Relaxed structures: Ge0.9375Sn0.0625/Si0.75Ge0.25 on Si0.75Ge0.25(001)

Each layer is strained to the substrate's lattice, and an alloy is one quasirandom cell.

A superlattice of the two layers (Ge57Si37Sn2), relaxed in r2SCAN:
96
Lattice="7.7584 0 0 0 7.7584 0 0 0 34.0534" pbc="T T T"
Ge 3.886 3.879 0.697
Ge 7.75 3.903 0.735
Ge 3.866 7.756 0.729
Ge 0.013 7.732 0.766
Ge 1.951 3.882 2.147
Ge 5.807 3.888 2.187
Ge 5.808 7.748 2.192
Ge 1.951 7.753 2.217
Ge 5.805 1.941 3.631
Ge 1.953 1.971 3.612
Ge 1.947 5.783 3.633
Ge 5.809 5.816 3.664
Ge 0.013 1.962 5.043
Ge 3.865 1.962 5.097
Ge 0.015 5.792 5.096
Ge 3.862 5.792 5.114
Ge 0.075 0.026 6.465
Ge 3.793 0.002 6.51
Ge 7.756 3.846 6.561
Ge 3.882 3.872 6.606
Ge 1.914 0.029 8.021
Sn 5.832 0.018 8.048
Ge 1.92 3.857 8.039
Ge 5.839 3.843 8.053
Ge 1.861 5.826 9.439
Ge 1.937 1.942 9.542
Ge 5.916 5.719 9.54
Ge 5.812 2.02 9.641
Ge 0.02 1.959 11.04
Ge 0.034 5.798 11.026
Sn 3.862 5.804 11.036
Ge 3.853 1.967 11.06
Ge 0 -0.001 12.474
Ge 0.034 3.88 12.517
Ge 3.885 0.087 12.57
Ge 3.851 3.803 12.619
Ge 1.918 0.017 13.968
Ge 5.846 0.022 13.983
Ge 1.914 3.863 14.039
Ge 5.847 3.863 13.984
Ge 1.933 5.841 15.43
Ge 5.825 5.821 15.419
Ge 1.91 1.918 15.463
Ge 5.851 1.942 15.462
Ge 0.006 1.929 16.942
Ge 3.875 1.932 16.882
Ge 0 5.832 16.898
Ge 3.879 5.829 16.874
Si 0.031 3.889 18.291
Si 3.849 3.885 18.26
Si 3.881 7.755 18.288
Si 7.757 7.751 18.332
Ge 5.809 3.867 19.629
Si 5.802 0.013 19.652
Si 1.95 3.889 19.656
Si 1.956 7.751 19.657
Si 1.972 1.939 20.995
Si 5.784 1.923 21.015
Si 1.951 5.822 21.03
Ge 5.808 5.838 21.062
Ge 0.001 1.932 22.358
Si 3.875 1.957 22.389
Si 0.033 5.827 22.398
Si 3.846 5.802 22.43
Ge 3.876 0.01 23.8
Ge 0.026 3.895 23.787
Si 3.854 3.869 23.771
Ge 0.003 7.743 23.816
Si 1.943 0.027 25.194
Si 1.968 3.853 25.17
Ge 5.789 3.882 25.189
Si 5.815 7.757 25.213
Si 1.944 1.941 26.546
Ge 1.947 5.818 26.549
Si 5.815 1.921 26.574
Si 5.811 5.839 26.58
Si 0.011 1.94 27.907
Si 3.868 1.934 27.915
Si 3.895 5.826 27.942
Si 7.743 5.82 27.933
Si 0.007 0.009 29.277
Si 3.871 0.005 29.284
Si 0.023 3.872 29.264
Si 3.855 3.876 29.26
Si 5.818 0.028 30.616
Si 1.942 3.881 30.64
Ge 5.816 3.851 30.629
Si 1.939 7.757 30.645
Si 1.962 1.939 31.99
Si 5.795 1.908 32.013
Si 1.937 5.819 32.007
Ge 5.822 5.853 32.023
Ge 0.002 1.929 33.373
Si 3.875 1.929 33.366
Si 0.026 5.827 33.39
Si 3.853 5.827 33.378
